Relaxed structures from a DFT study of the Ta-terminated rock-salt TaN(111) / bcc Mo(110) junction

They can include metastable forms and reference structures, such as a clean host or a free molecule. Learned potentials proposed many of the starting structures, and made any amorphous part.

The stack (30 Mo, 20 N and 20 Ta atoms), relaxed in r2SCAN under constraints:
70
Lattice="5.421 0 0 -2.7105 7.745 0 0 0 34" pbc="T T F"
N 1.861 0 6.5
N 4.571 1.549 6.5
N 1.861 3.098 6.5
N -0.85 4.647 6.5
N 1.861 6.196 6.5
Ta 3.661 0 7.766
Ta 0.95 1.549 7.766
Ta 3.661 3.098 7.766
Ta 0.95 4.647 7.766
Ta -1.76 6.196 7.766
N 0.04 0 9.033
N 2.751 1.549 9.033
N 0.04 3.098 9.033
N 2.751 4.647 9.033
N 0.04 6.196 9.033
Ta 1.736 0.007 10.346
Ta 1.734 3.143 10.344
Ta 4.772 1.526 10.387
Ta -0.827 4.637 10.413
Ta 2.063 6.208 10.391
N 3.595 2.993 11.448
N 0.933 7.738 11.529
N 1.086 4.742 11.733
N 1.141 1.588 11.777
N -1.584 6.265 11.8
Ta 0.024 3.162 12.824
Ta 0.028 0.1 12.896
Ta 3.048 4.573 12.878
Ta 3.017 1.596 12.972
Ta 0.269 6.306 13.071
N 1.881 0.174 14.095
N 1.924 3.124 14.072
N -0.612 4.666 14.241
N 2.152 6.168 14.168
N 4.785 1.606 14.277
Ta -1.47 6.271 15.371
Ta 1.023 7.691 15.394
Ta 1.105 1.677 15.512
Ta 3.884 3.15 15.467
Ta 1.262 4.662 15.523
Mo 1.579 0.486 17.829
Mo -0.256 3.124 17.843
Mo 3.241 5.663 17.833
Mo 0.53 5.765 17.816
Mo 4.267 0.636 17.868
Mo 2.381 3.145 17.872
Mo 3.319 1.845 20.088
Mo 0.615 1.855 20.1
Mo -1.205 4.429 20.091
Mo 1.493 4.419 20.084
Mo -0.305 7.003 20.067
Mo 2.405 7.007 20.086
Mo 1.509 0.554 22.311
Mo 4.217 0.552 22.306
Mo -0.301 3.137 22.315
Mo 2.412 3.137 22.315
Mo 0.601 5.719 22.313
Mo 3.311 5.716 22.304
Mo 0.603 1.844 24.547
Mo 3.314 1.844 24.547
Mo -1.204 4.426 24.547
Mo 1.507 4.426 24.547
Mo -0.3 7.007 24.547
Mo 2.41 7.007 24.547
Mo 1.507 0.553 26.778
Mo 4.217 0.553 26.778
Mo -0.3 3.135 26.778
Mo 2.41 3.135 26.778
Mo 0.603 5.716 26.778
Mo 3.314 5.716 26.778

The stack (30 Mo, 20 N and 20 Ta atoms), relaxed in r2SCAN under constraints:
70
Lattice="5.421 0 0 -2.7105 7.745 0 0 0 34" pbc="T T F"
N 1.861 0 6.5
N 4.571 1.549 6.5
N 1.861 3.098 6.5
N -0.85 4.647 6.5
N 1.861 6.196 6.5
Ta 3.661 0 7.766
Ta 0.95 1.549 7.766
Ta 3.661 3.098 7.766
Ta 0.95 4.647 7.766
Ta -1.76 6.196 7.766
N 0.04 0 9.033
N 2.751 1.549 9.033
N 0.04 3.098 9.033
N 2.751 4.647 9.033
N 0.04 6.196 9.033
Ta -0.963 4.658 10.335
Ta 1.731 0.031 10.369
Ta 4.57 1.558 10.407
Ta 2.073 3.103 10.387
Ta 2.071 6.169 10.389
N 0.883 7.617 11.443
N 0.955 4.633 11.559
N 1.047 1.672 11.702
N 3.825 3.209 11.8
N -1.57 6.216 11.798
Ta 0.024 0.083 12.818
Ta 3.018 1.491 12.815
Ta 2.717 4.774 12.952
Ta 0.3 6.226 12.98
Ta 0.232 3.213 13.086
N 1.886 0.141 14.051
N 2.115 3.045 14.112
N 4.677 1.593 14.203
N -0.816 4.751 14.153
N 2.126 6.334 14.303
Ta 3.826 3.184 15.428
Ta -1.47 6.319 15.439
Ta 0.987 7.733 15.4
Ta 1.031 1.698 15.473
Ta 1.183 4.686 15.457
Mo 1.683 0.466 17.809
Mo -0.165 3.073 17.833
Mo 2.478 3.083 17.834
Mo 0.624 5.72 17.822
Mo 4.4 0.539 17.853
Mo 3.36 5.584 17.875
Mo 0.718 1.797 20.078
Mo 3.417 1.792 20.085
Mo -1.11 4.366 20.079
Mo 1.589 4.36 20.09
Mo -0.203 6.95 20.064
Mo 2.514 6.957 20.081
Mo 1.608 0.494 22.306
Mo 4.317 0.497 22.295
Mo -0.202 3.078 22.308
Mo 2.508 3.076 22.304
Mo 0.7 5.662 22.302
Mo 3.413 5.658 22.3
Mo 0.701 1.786 24.537
Mo 3.412 1.786 24.537
Mo -1.106 4.368 24.537
Mo 1.605 4.368 24.537
Mo -0.202 6.95 24.537
Mo 2.508 6.95 24.537
Mo 1.605 0.496 26.769
Mo 4.315 0.496 26.769
Mo -0.202 3.077 26.769
Mo 2.508 3.077 26.769
Mo 0.701 5.659 26.769
Mo 3.412 5.659 26.769

The stack (30 Mo, 20 N and 20 Ta atoms), relaxed in r2SCAN under constraints:
70
Lattice="5.421 0 0 -2.7105 7.745 0 0 0 34" pbc="T T F"
N 1.861 0 6.5
N 4.571 1.549 6.5
N 1.861 3.098 6.5
N -0.85 4.647 6.5
N 1.861 6.196 6.5
Ta 3.661 0 7.766
Ta 0.95 1.549 7.766
Ta 3.661 3.098 7.766
Ta 0.95 4.647 7.766
Ta -1.76 6.196 7.766
N 0.04 0 9.033
N 2.751 1.549 9.033
N 0.04 3.098 9.033
N 2.751 4.647 9.033
N 0.04 6.196 9.033
Ta 1.733 0.005 10.345
Ta 1.733 3.151 10.344
Ta 4.767 1.525 10.389
Ta -0.823 4.636 10.41
Ta 2.057 6.207 10.389
N 3.593 2.995 11.448
N 0.928 7.736 11.532
N 1.087 4.744 11.737
N 1.142 1.591 11.77
N -1.587 6.261 11.797
Ta 0.023 3.162 12.821
Ta 0.028 0.101 12.887
Ta 3.048 4.573 12.88
Ta 3.014 1.595 12.972
Ta 0.264 6.303 13.071
N 1.877 0.175 14.096
N 1.919 3.126 14.069
N -0.615 4.66 14.24
N 2.151 6.17 14.161
N 4.784 1.603 14.272
Ta -1.472 6.269 15.364
Ta 1.02 7.689 15.393
Ta 1.1 1.683 15.509
Ta 3.874 3.144 15.461
Ta 1.253 4.665 15.52
Mo 1.545 0.502 17.828
Mo -0.286 3.144 17.839
Mo 3.207 5.689 17.826
Mo 0.499 5.781 17.811
Mo 4.23 0.662 17.867
Mo 2.352 3.167 17.869
Mo 0.582 1.878 20.097
Mo 3.285 1.869 20.083
Mo 1.46 4.442 20.079
Mo -1.239 4.452 20.088
Mo -0.338 7.025 20.062
Mo 2.371 7.028 20.081
Mo 1.474 0.576 22.306
Mo 4.182 0.575 22.301
Mo -0.336 3.159 22.309
Mo 2.376 3.159 22.311
Mo 0.566 5.742 22.309
Mo 3.276 5.738 22.299
Mo 0.568 1.868 24.541
Mo 3.278 1.868 24.541
Mo -1.239 4.449 24.541
Mo 1.471 4.449 24.541
Mo -0.336 7.031 24.541
Mo 2.375 7.031 24.541
Mo 1.471 0.577 26.772
Mo 4.182 0.577 26.772
Mo -0.336 3.158 26.772
Mo 2.375 3.158 26.772
Mo 0.568 5.74 26.772
Mo 3.278 5.74 26.772

One of the parted halves (20 N and 20 Ta atoms), relaxed in r2SCAN with the first 15 atoms held:
40
Lattice="5.421 0 0 -2.7105 7.745 0 0 0 34" pbc="T T F"
N 1.861 0 6.5
N 4.571 1.549 6.5
N 1.861 3.098 6.5
N -0.85 4.647 6.5
N 1.861 6.196 6.5
Ta 3.661 0 7.766
Ta 0.95 1.549 7.766
Ta 3.661 3.098 7.766
Ta 0.95 4.647 7.766
Ta -1.76 6.196 7.766
N 0.04 0 9.033
N 2.751 1.549 9.033
N 0.04 3.098 9.033
N 2.751 4.647 9.033
N 0.04 6.196 9.033
Ta 4.441 1.494 10.344
Ta -0.987 4.701 10.35
Ta 2.01 0.029 10.369
Ta 2.039 3.098 10.372
Ta 1.984 6.165 10.375
N 0.917 1.572 11.521
N 0.893 4.605 11.506
N 3.836 3.096 11.76
N -1.621 6.265 11.767
N 1.083 7.703 11.776
Ta 2.738 1.579 12.912
Ta 2.743 4.65 12.876
Ta 0.279 3.102 12.997
Ta 0.296 6.076 13.036
Ta 0.279 0.123 13.058
N 4.535 1.604 14.08
N -0.888 4.61 14.069
N 2.113 6.295 14.191
N -0.599 7.643 14.173
N 2.141 3.12 14.301
Ta 1.132 1.551 15.309
Ta 1.133 4.659 15.308
Ta 3.844 0.046 15.383
Ta -1.569 6.174 15.386
Ta 3.977 3.109 15.454

One of the parted halves (30 Mo atoms), relaxed in r2SCAN with the first 12 atoms held:
30
Lattice="5.421 0 0 -2.7105 7.745 0 0 0 34" pbc="T T F"
Mo 0.603 1.844 24.547
Mo 3.314 1.844 24.547
Mo -1.204 4.426 24.547
Mo 1.507 4.426 24.547
Mo -0.3 7.007 24.547
Mo 2.41 7.007 24.547
Mo 1.507 0.553 26.778
Mo 4.217 0.553 26.778
Mo -0.3 3.135 26.778
Mo 2.41 3.135 26.778
Mo 0.603 5.716 26.778
Mo 3.314 5.716 26.778
Mo 1.505 0.554 17.946
Mo 4.216 0.554 17.946
Mo -0.302 3.136 17.946
Mo 2.409 3.136 17.946
Mo 0.602 5.718 17.945
Mo 3.312 5.717 17.947
Mo 0.603 1.844 20.071
Mo 3.313 1.844 20.071
Mo -1.204 4.426 20.071
Mo 1.506 4.426 20.071
Mo -0.301 7.008 20.071
Mo 2.41 7.008 20.071
Mo 1.507 0.553 22.315
Mo 4.217 0.553 22.315
Mo -0.301 3.135 22.315
Mo 2.41 3.135 22.315
Mo 0.603 5.717 22.315
Mo 3.314 5.717 22.315
